Relaxed surfaces of Er2ZnSi3 (Fmmm)

Miller indices refer to the conventional cell with roughly a = 7.9 Å, b = 8.1 Å, c = 14.0 Å. A slab's termination, or an adsorbate's site, needn't be the most stable one. Unless it was free, the lattice is the bulk crystal's, which may come from another functional.

A (013) slab (24 Er, 36 Si and 12 Zn atoms), relaxed in r2SCAN:
72
Lattice="7.9031 0 0 0 13.8968 0 0 0 25.3126" pbc="T T F"
Zn 0 4.612 7.271
Zn 0 9.246 7.271
Si 0 2.161 7.544
Si 3.952 2.259 7.513
Si 3.952 4.651 7.481
Si 3.952 9.188 7.536
Si 0 11.682 7.525
Si 3.952 11.622 7.551
Er 1.956 6.95 7.712
Er 5.948 6.95 7.712
Er 1.949 13.874 7.738
Er 5.954 13.874 7.738
Si 0 8.154 9.521
Zn 3.952 1.176 9.598
Er 1.964 3.443 9.584
Er 5.939 3.443 9.584
Si 0 5.737 9.558
Zn 3.952 5.735 9.589
Si 3.952 8.081 9.615
Er 2.002 10.402 9.597
Er 5.902 10.402 9.597
Si 0 12.682 9.637
Si 3.952 12.716 9.622
Si 0 1.151 9.65
Si 3.952 2.282 11.644
Si 0 4.618 11.637
Si 3.952 4.624 11.63
Er 1.918 6.912 11.642
Er 5.985 6.912 11.642
Si 0 9.226 11.615
Si 3.952 9.216 11.641
Si 3.952 11.556 11.641
Zn 0 2.305 11.67
Zn 0 11.546 11.652
Er 1.984 13.882 11.655
Er 5.919 13.882 11.655
Zn 3.952 8.062 13.643
Si 3.952 1.14 13.697
Si 0 1.151 13.671
Er 2.033 3.455 13.671
Er 5.87 3.455 13.671
Si 0 5.743 13.683
Si 3.952 5.749 13.675
Si 0 8.085 13.668
Er 1.968 10.382 13.658
Er 5.935 10.382 13.658
Si 0 12.708 13.672
Zn 3.952 12.718 13.661
Si 0 2.285 15.698
Zn 0 4.632 15.724
Er 1.987 6.924 15.729
Er 5.916 6.924 15.729
Zn 0 9.191 15.714
Si 3.952 9.216 15.662
Si 0 11.548 15.691
Si 3.952 11.581 15.676
Er 1.95 13.862 15.715
Er 5.953 13.862 15.715
Si 3.952 2.213 15.792
Si 3.952 4.63 15.754
Er 1.996 3.416 17.6
Er 5.907 3.416 17.6
Er 2.003 10.39 17.575
Er 5.9 10.39 17.575
Si 0 1.179 17.776
Si 0 5.716 17.832
Si 0 8.108 17.8
Si 3.952 8.206 17.769
Si 0 12.642 17.761
Si 3.952 12.582 17.788
Zn 3.952 1.121 18.042
Zn 3.952 5.755 18.041

A (115) slab (20 Er, 30 Si and 10 Zn atoms), relaxed in r2SCAN:
60
Lattice="5.6328 0 0 -2.5951 15.6956 0 0 0 26.8834" pbc="T T F"
Zn 3.338 7.406 7.51
Si -1.01 15.367 7.585
Si -1.291 9.587 7.889
Si 2.877 1.578 7.961
Er 2.772 4.564 8.039
Er -1.312 12.503 7.999
Si -0.04 5.115 8.737
Si 1.472 12.921 8.733
Er 0.003 2.128 9.101
Si 1.478 6.948 9.138
Er 1.466 9.96 9.07
Zn 2.905 14.826 9.116
Zn 2.791 2.553 10.122
Si -1.335 10.401 10.083
Er 4.301 7.387 10.346
Er 0.139 15.242 10.347
Si 4.261 4.333 10.541
Si 0.134 12.196 10.534
Si 5.536 0.049 11.311
Si 1.437 7.893 11.304
Er 1.386 4.915 11.534
Er 2.911 12.73 11.536
Si 1.35 1.842 11.791
Zn 2.861 9.679 11.751
Si 4.21 5.378 12.616
Zn 0.088 13.21 12.622
Er 4.192 2.317 12.85
Er 0.04 10.166 12.802
Si 0.028 7.162 13.043
Si 1.514 14.989 13.006
Si 2.832 10.687 13.84
Si 1.346 2.86 13.877
Er -1.331 15.533 14.034
Er 2.821 7.684 14.082
Zn 2.772 4.64 14.261
Si -1.35 12.471 14.268
Si 4.106 0.312 15.093
Zn -0.001 8.171 15.133
Er -0.05 5.12 15.347
Er 1.475 12.935 15.349
Si -0.081 2.105 15.573
Si 1.424 9.956 15.579
Si 2.726 5.654 16.35
Si -1.401 13.516 16.342
Er 2.722 2.607 16.537
Er -1.441 10.463 16.538
Si 4.196 7.448 16.8
Zn 0.069 15.296 16.761
Si 1.383 10.902 17.746
Er 5.453 0.026 17.782
Zn -0.045 3.023 17.768
Er 1.394 7.89 17.814
Si 2.9 12.734 18.147
Si 1.388 4.929 18.15
Er 0.089 13.285 18.844
Si 2.579 0.576 18.922
Er 4.172 5.347 18.884
Si 4.152 8.262 18.994
Si 3.871 2.483 19.298
Zn -0.478 10.444 19.373

A (317) slab (28 Er, 42 Si and 14 Zn atoms), relaxed in r2SCAN:
84
Lattice="11.2549 0 0 -1.5203 12.5826 0 0 0 26.6655" pbc="T T F"
Si 2.75 6.075 7.658
Zn 6.845 9.64 8.335
Si 1.349 9.784 8.32
Si 3.777 4.148 8.383
Er 5.626 7.056 8.426
Er 0.118 7.15 8.444
Si 8.487 7.932 8.811
Zn 2.895 8.09 8.842
Si 1.362 0.772 9.124
Si 7.09 0.806 9.113
Er -1.296 10.722 9.158
Er 4.294 10.764 9.174
Si 7.172 11.721 9.504
Si 1.457 11.743 9.555
Er 4.412 1.775 9.83
Zn 1.756 3.029 9.774
Zn 5.675 4.496 9.806
Si -0.092 4.579 9.843
Er 10.013 1.782 9.911
Si 7.26 2.82 10.276
Er 8.527 5.544 10.599
Er 2.857 5.605 10.736
Si 9.846 8.208 10.732
Si 4.283 8.219 10.772
Si 0.05 6.436 11.286
Si 5.695 6.386 11.265
Er 1.45 9.158 11.385
Er 7.063 9.127 11.473
Zn 2.777 11.843 11.518
Si 8.412 11.816 11.536
Zn 9.921 10.126 12.029
Er 7.193 0.238 12.133
Er 1.517 0.25 12.12
Si 4.29 10.169 12.062
Si 2.823 2.952 12.159
Si 8.48 2.925 12.288
Si 4.346 1.238 12.732
Si 9.999 1.214 12.774
Er 0.101 3.903 12.866
Er 5.685 3.885 12.937
Zn 1.452 6.62 13.15
Si 7.126 6.66 13.086
Zn 8.574 4.876 13.515
Si 2.9 4.836 13.579
Er 4.341 7.611 13.729
Er 9.925 7.593 13.8
Si 0.027 10.282 13.891
Si 5.68 10.257 13.933
Si 1.546 8.57 14.378
Si 7.203 8.544 14.507
Er 8.509 11.246 14.546
Er 2.832 11.257 14.533
Si 5.736 1.326 14.604
Zn 0.105 1.37 14.636
Zn 5.729 12.236 15.147
Si 0.094 12.263 15.13
Er 2.963 2.369 15.192
Er 8.576 2.338 15.28
Si 4.331 5.11 15.4
Si 9.975 5.059 15.38
Si 0.179 3.288 15.934
Si 5.743 3.276 15.893
Er 7.169 5.891 15.929
Er 1.499 5.952 16.066
Si 2.765 8.675 16.389
Si 10.118 6.917 16.822
Er 0.013 9.714 16.755
Er 5.613 9.721 16.836
Zn 4.35 7 16.859
Zn 8.27 8.467 16.892
Si 7.048 12.335 17.11
Si 1.334 12.357 17.161
Er 5.732 0.732 17.492
Er 0.067 0.774 17.507
Si 8.663 10.724 17.541
Si 2.936 10.69 17.552
Zn 7.13 3.406 17.824
Si 1.538 3.564 17.855
Er 9.908 4.345 18.222
Er 4.4 4.44 18.24
Si 8.677 1.711 18.345
Zn 3.18 1.856 18.33
Si 6.249 7.347 18.283
Si 7.276 5.421 19.008

A (131) slab (20 Er, 30 Si and 10 Zn atoms), relaxed in r2SCAN:
60
Lattice="7.9823 0 0 -2.1137 11.0547 0 0 0 26.9181" pbc="T T F"
Zn 5.711 6.183 7.493
Si 6.896 0.933 7.58
Si 1.084 0.172 7.912
Er 4.054 0.751 7.987
Si 0.059 5.628 7.984
Er 2.866 6.3 8.074
Si 3.93 3.646 8.723
Si 2.914 9.151 8.741
Zn 6.047 2.547 9.13
Er 1.047 3.071 9.122
Si 5.004 8.039 9.146
Er -0.042 8.552 9.099
Zn 1.983 0.374 10.091
Si 0.936 5.895 10.143
Er 5.961 5.394 10.366
Er 4.894 10.865 10.364
Si 1.911 10.336 10.536
Si 2.97 4.78 10.561
Si 6.976 2.732 11.299
Si 5.898 8.242 11.335
Er 4.017 2.174 11.563
Er 2.974 7.738 11.555
Si 1.01 1.641 11.778
Zn -0.051 7.176 11.799
Zn 3.962 5.057 12.624
Si 2.911 10.576 12.638
Er -0.078 10.041 12.827
Er 0.947 4.476 12.862
Si 5.973 3.958 13.041
Si 4.924 9.5 13.054
Si 2.009 1.873 13.877
Si 0.945 7.385 13.864
Er 7.036 1.354 14.056
Er 5.946 6.844 14.091
Zn 4.02 0.773 14.294
Si 2.958 6.309 14.281
Si 6.972 4.189 15.14
Zn 5.919 9.709 15.119
Er 3.965 3.657 15.355
Er 2.894 9.147 15.363
Si 1.006 3.098 15.619
Si -0.029 8.643 15.583
Si 5.012 1.051 16.357
Si 3.958 6.549 16.382
Er 2.021 0.436 16.552
Er 0.975 6.02 16.554
Zn 5.999 5.456 16.828
Si 4.933 10.99 16.775
Er 6.935 2.759 17.796
Zn 1.935 3.283 17.788
Er 5.91 8.333 17.819
Si 0.864 8.846 17.773
Si 4.052 2.184 18.195
Si 2.955 7.734 18.177
Er 3.002 10.585 18.844
Si 7.923 0.202 18.934
Er 3.928 5.08 18.931
Si 6.898 5.659 19.006
Si 1.087 4.898 19.338
Zn 0.157 10.702 19.425

A (121) slab (24 Er, 36 Si and 12 Zn atoms), relaxed in r2SCAN:
72
Lattice="7.9823 0 0 -0.1576 15.9079 0 0 0 26.2338" pbc="T T F"
Si 4.975 0.291 7.651
Er 2.094 0.122 8.088
Si 6.953 15.418 8.113
Si 1.952 2.971 8.474
Zn 5.758 10.569 8.467
Zn 4.101 2.069 8.949
Er 7.107 2.541 8.894
Si 0.057 9.967 9.012
Er 2.867 10.631 8.99
Si 6.896 5.406 9.218
Si 2.903 13.532 9.231
Er 4.045 5.032 9.703
Er -0.043 12.999 9.683
Si 1.033 4.651 9.787
Si 4.986 12.534 9.824
Si 3.869 8.073 10.023
Zn 0.022 0.046 10.243
Er 1.006 7.612 10.5
Zn 5.993 7.095 10.589
Er 4.888 15.468 10.597
Si 1.924 14.98 10.845
Si 5.011 2.561 11.067
Si 0.934 10.549 11.113
Er 2.073 2.065 11.399
Er 5.952 10.08 11.38
Si 7.062 1.617 11.674
Si 2.97 9.511 11.669
Zn 1.951 5.033 11.916
Si 5.896 13.052 11.967
Er 6.972 4.568 12.25
Er 2.988 12.571 12.22
Si 4.019 4.116 12.498
Zn -0.046 12.067 12.559
Si 6.951 7.584 12.703
Si 2.908 15.519 12.908
Er 4.011 7.091 13.054
Er -0.099 15.044 13.18
Si 1.005 6.616 13.326
Si 4.944 14.551 13.531
Si 0.051 2.111 13.736
Zn 3.959 10.067 13.675
Er 5.081 1.659 13.984
Er 0.924 9.563 14.013
Zn 2.119 1.193 14.318
Si 5.999 9.083 14.267
Si 4.99 4.61 14.56
Si 0.942 12.624 14.565
Er 1.997 4.162 14.834
Er 5.942 12.055 14.854
Si 2.979 11.586 15.121
Si 7.042 3.666 15.167
Si 1.988 7.155 15.389
Er 7.007 6.667 15.637
Zn 5.902 15.04 15.645
Er 2.906 14.523 15.734
Zn 4.048 6.181 15.99
Si 0.044 14.061 16.21
Si 3.037 1.575 16.447
Si 6.908 9.6 16.41
Er 0.025 1.195 16.531
Er 3.956 9.135 16.551
Si 5.157 0.821 17.016
Si 1.009 8.603 17.002
Er 1.045 11.504 17.243
Si 3.856 12.168 17.222
Er 4.945 3.686 17.34
Zn -0.031 4.158 17.284
Si 2.118 3.256 17.76
Zn 6.136 11.566 17.767
Er 1.976 6.104 18.145
Si 4.942 6.716 18.121
Si 7.077 5.936 18.582

A (137) slab (28 Er, 42 Si and 14 Zn atoms), relaxed in r2SCAN:
84
Lattice="11.3212 0 0 1.2912 12.449 0 0 0 25.6765" pbc="T T F"
Si 7.708 5.905 7.571
Zn 5.549 6.901 7.63
Si 2.32 11.707 7.572
Si 10.561 0.771 7.773
Er 9.107 3.438 7.922
Er 4.211 9.599 7.889
Zn 1.363 9.211 8.104
Si 6.372 2.419 8.342
Si 4.133 3.341 8.584
Si 10.338 9.558 8.594
Er 9.074 12.233 8.647
Er 2.843 6.048 8.658
Si 11.337 5.05 9.022
Si 6.319 11.26 9.025
Zn 4.105 12.197 9.196
Er 1.342 2.402 9.316
Er 7.722 8.613 9.345
Si 9.18 5.994 9.361
Si 4.905 7.639 9.901
Zn 9.893 1.395 9.959
Er 6.287 4.943 10.113
Si 7.745 2.318 10.238
Si 2.694 8.547 10.164
Er 1.241 11.244 10.243
Si 3.489 4.023 10.737
Si 9.806 10.266 10.749
Er 4.926 1.391 10.827
Er 11.251 7.626 10.801
Zn 1.336 4.906 10.987
Si 7.621 11.127 10.98
Si 2.153 0.408 11.41
Zn 8.438 6.612 11.499
Er 9.867 3.972 11.659
Er 4.822 10.16 11.662
Si 11.322 1.315 11.803
Si 6.302 7.515 11.773
Si 7.025 3.005 12.34
Er 3.483 6.632 12.42
Si 2.04 9.234 12.357
Er 8.491 0.361 12.471
Si 4.89 3.921 12.589
Zn 11.217 10.108 12.613
Si 0.673 5.616 13.087
Zn 6.958 11.878 13.064
Er 8.393 9.177 13.206
Si 3.523 0.303 13.32
Er 2.08 2.905 13.257
Si 9.859 6.533 13.336
Si 10.583 2.023 13.904
Si 5.562 8.222 13.874
Er 7.017 5.566 14.017
Er 2.032 11.827 14.015
Zn 8.446 2.925 14.178
Si 3.41 9.13 14.266
Zn 4.227 4.631 14.69
Si 10.555 10.859 14.697
Er 11.958 8.147 14.849
Er 5.633 1.912 14.875
Si 2.074 5.514 14.94
Si 8.369 11.72 14.927
Si 9.139 7.219 15.439
Er 5.613 10.742 15.433
Si 2.869 0.99 15.513
Er 10.598 4.595 15.563
Zn 6.991 8.142 15.718
Si 0.659 1.899 15.775
Er 9.162 0.924 16.331
Si 7.705 3.543 16.316
Er 4.221 7.136 16.361
Zn 2.75 9.79 16.48
Si 5.547 4.488 16.654
Si 11.857 10.727 16.651
Er 2.72 3.489 17.019
Er 9.102 9.753 17.03
Si 1.43 6.196 17.093
Si 7.837 12.429 17.083
Si 10.512 7.118 17.335
Zn 4.2 0.326 17.572
Er 7.777 6.099 17.755
Er 2.643 12.387 17.787
Si 6.323 8.766 17.903
Zn 11.335 2.636 18.047
Si 9.176 3.632 18.105
Si 4.534 10.28 18.105

A (151) slab (28 Er, 42 Si and 14 Zn atoms), relaxed in r2SCAN with the first 30 atoms held:
84
Lattice="7.9823 0 0 1.7986 17.6299 0 0 0 26.4739" pbc="T T F"
Si 0.95 5.275 11.561
Si 1.857 14.083 11.55
Er 5.947 4.714 11.68
Er 6.867 13.563 11.672
Si 2.962 4.159 11.822
Zn 3.865 12.969 11.811
Si 6.976 1.926 12.319
Zn 7.872 10.746 12.33
Er 3.991 1.371 12.461
Er 4.87 10.152 12.469
Si 1.006 0.81 12.58
Si 1.897 9.632 12.591
Si 5.927 7.396 13.114
Si 6.819 16.219 13.125
Er 2.954 6.877 13.235
Er 3.834 15.658 13.243
Zn 7.935 6.283 13.374
Si 8.831 15.102 13.386
Zn 3.96 4.06 13.894
Si 4.862 12.87 13.882
Er 0.958 3.465 14.033
Er 1.877 12.315 14.025
Si 6.875 11.754 14.143
Si 5.967 2.946 14.154
Si 2.015 0.71 14.677
Si 2.906 9.532 14.688
Er 7.024 0.19 14.799
Er 7.903 8.971 14.807
Si 4.918 8.416 14.949
Zn 5.821 17.226 14.938
Zn 1.69 12.749 7.445
Si 3.96 11.958 7.832
Er 6.8 12.607 7.996
Si 6.888 0.72 8.337
Zn 1.93 8.631 8.338
Si 7.772 9.854 8.322
Si 2.866 17.529 8.554
Er 4.051 0.471 8.699
Er 4.907 9.308 8.688
Zn 5.908 6.379 8.91
Si 6.81 15.356 9.06
Er 3.862 14.724 9.339
Si 8.055 5.306 9.392
Si 8.897 14.203 9.368
Er 2.919 5.968 9.472
Si 3.922 3.219 9.865
Si 4.858 11.959 9.998
Zn 6.038 2.057 10.134
Er 1.877 11.392 10.118
Er 1.03 2.613 10.157
Si 6.885 10.805 10.258
Si 2.866 8.628 10.683
Zn 3.772 17.418 10.733
Er 7.913 8.038 10.865
Er 8.805 16.806 10.903
Si 4.951 7.451 10.963
Si 5.824 16.285 11.008
Si 0.945 6.246 15.463
Zn 1.8 15.048 15.493
Er 5.939 5.632 15.574
Er 6.812 14.444 15.633
Si 2.981 5.093 15.714
Si 3.851 13.884 15.728
Si 7.852 11.686 16.246
Si 6.926 2.799 16.343
Er 3.972 2.292 16.356
Er 4.873 11.161 16.359
Zn 1.916 10.546 16.53
Si 1.035 1.661 16.631
Er 2.88 7.747 17.116
Zn 5.852 8.282 17.137
Er 3.844 16.523 17.069
Si 6.792 17.181 17.109
Si 7.973 7.142 17.424
Si 8.85 16.061 17.414
Er 1.036 4.39 17.698
Si 3.841 5.043 17.894
Er 1.841 13.23 17.854
Si 4.786 13.843 17.881
Si 6.882 12.691 18.139
Zn 6.113 4.28 18.183
Er 7.808 9.928 18.567
Si 2.823 10.469 18.708
Si 4.971 9.619 18.915
